Relaxed crystal structures

Ca3Ni2Ga9 (Immm), relaxed in r2SCAN+rVV10:
{"group": "Immm", "cell": {"a": 4.162, "b": 9.645, "c": 12.152}, "sites": [["Ca", "2a", 0, 0, 0], ["Ca", "4i", 0, 0, 0.3063], ["Ni", "4h", 0, 0.2002, 0.5], ["Ga", "2d", 0.5, 0, 0.5], ["Ga", "8l", 0, 0.2831, 0.1272], ["Ga", "8l", 0, 0.3625, 0.3422]]}

Sr3Pd2Ga9 (Immm), relaxed in r2SCAN+rVV10:
{"group": "Immm", "cell": {"a": 4.37, "b": 9.945, "c": 12.749}, "sites": [["Sr", "2a", 0, 0, 0], ["Sr", "4i", 0, 0, 0.309], ["Pd", "4h", 0, 0.2142, 0.5], ["Ga", "2d", 0.5, 0, 0.5], ["Ga", "8l", 0, 0.2802, 0.1293], ["Ga", "8l", 0, 0.3612, 0.3338]]}

Sr3Ni2Al9 (Immm), relaxed in r2SCAN+rVV10:
{"group": "Immm", "cell": {"a": 4.25, "b": 11.005, "c": 12.5}, "sites": [["Sr", "2a", 0, 0, 0], ["Sr", "4i", 0, 0, 0.3045], ["Ni", "4h", 0, 0.2205, 0.5], ["Al", "2d", 0.5, 0, 0.5], ["Al", "8l", 0, 0.2936, 0.1062], ["Al", "8l", 0, 0.3212, 0.3243]]}

Ca3Pd2Al9 (Immm), relaxed in r2SCAN+rVV10:
{"group": "Immm", "cell": {"a": 4.334, "b": 9.935, "c": 12.437}, "sites": [["Ca", "2a", 0, 0, 0], ["Ca", "4i", 0, 0, 0.2996], ["Pd", "4h", 0, 0.1893, 0.5], ["Al", "2d", 0.5, 0, 0.5], ["Al", "8l", 0, 0.2831, 0.1285], ["Al", "8l", 0, 0.3625, 0.3443]]}

Mg3Ni2Al9 (Immm), relaxed in r2SCAN+rVV10:
{"group": "Immm", "cell": {"a": 4.127, "b": 9.85, "c": 11.326}, "sites": [["Mg", "2a", 0, 0, 0], ["Mg", "4i", 0, 0, 0.2974], ["Ni", "4h", 0, 0.1642, 0.5], ["Al", "2d", 0.5, 0, 0.5], ["Al", "8l", 0, 0.2894, 0.1345], ["Al", "8l", 0, 0.3663, 0.365]]}

Mg3Pd2Ga9 (Immm), relaxed in r2SCAN+rVV10:
{"group": "Immm", "cell": {"a": 4.113, "b": 9.7, "c": 11.818}, "sites": [["Mg", "2a", 0, 0, 0], ["Mg", "4i", 0, 0, 0.3003], ["Pd", "4h", 0, 0.1669, 0.5], ["Ga", "2d", 0.5, 0, 0.5], ["Ga", "8l", 0, 0.2858, 0.1409], ["Ga", "8l", 0, 0.3713, 0.352]]}

Ca3Pd2Ga9 (Immm), relaxed in r2SCAN+rVV10:
{"group": "Immm", "cell": {"a": 4.232, "b": 9.644, "c": 12.459}, "sites": [["Ca", "2a", 0, 0, 0], ["Ca", "4i", 0, 0, 0.3013], ["Pd", "4h", 0, 0.1871, 0.5], ["Ga", "2d", 0.5, 0, 0.5], ["Ga", "8l", 0, 0.2809, 0.1359], ["Ga", "8l", 0, 0.3659, 0.3421]]}

Ca3Pd2Ga9 (Immm), relaxed in r2SCAN:
{"group": "Immm", "cell": {"a": 4.248, "b": 9.693, "c": 12.516}, "sites": [["Ca", "2a", 0, 0, 0], ["Ca", "4i", 0, 0, 0.3019], ["Pd", "4h", 0, 0.1889, 0.5], ["Ga", "2d", 0.5, 0, 0.5], ["Ga", "8l", 0, 0.2808, 0.1356], ["Ga", "8l", 0, 0.3659, 0.3418]]}

Ca3Ni2Ga9 (Immm), relaxed in r2SCAN:
{"group": "Immm", "cell": {"a": 4.178, "b": 9.674, "c": 12.232}, "sites": [["Ca", "2a", 0, 0, 0], ["Ca", "4i", 0, 0, 0.3069], ["Ni", "4h", 0, 0.2022, 0.5], ["Ga", "2d", 0.5, 0, 0.5], ["Ga", "8l", 0, 0.283, 0.1268], ["Ga", "8l", 0, 0.3621, 0.3418]]}

Ca3Ni2Al9 (Immm), relaxed in r2SCAN+rVV10:
{"group": "Immm", "cell": {"a": 4.255, "b": 9.936, "c": 12.238}, "sites": [["Ca", "2a", 0, 0, 0], ["Ca", "4i", 0, 0, 0.3054], ["Ni", "4h", 0, 0.2004, 0.5], ["Al", "2d", 0.5, 0, 0.5], ["Al", "8l", 0, 0.2836, 0.12], ["Al", "8l", 0, 0.359, 0.3431]]}

Mg3Ni2Ga9 (Immm), relaxed in r2SCAN+rVV10:
{"group": "Immm", "cell": {"a": 4.004, "b": 9.614, "c": 11.573}, "sites": [["Mg", "2a", 0, 0, 0], ["Mg", "4i", 0, 0, 0.3045], ["Ni", "4h", 0, 0.1693, 0.5], ["Ga", "2d", 0.5, 0, 0.5], ["Ga", "8l", 0, 0.2893, 0.1348], ["Ga", "8l", 0, 0.3682, 0.3544]]}

Sr3Ni2Ga9 (Immm), relaxed in r2SCAN+rVV10:
{"group": "Immm", "cell": {"a": 4.237, "b": 10.435, "c": 12.345}, "sites": [["Sr", "2a", 0, 0, 0], ["Sr", "4i", 0, 0, 0.3096], ["Ni", "4h", 0, 0.2257, 0.5], ["Ga", "2d", 0.5, 0, 0.5], ["Ga", "8l", 0, 0.2862, 0.1149], ["Ga", "8l", 0, 0.3443, 0.332]]}
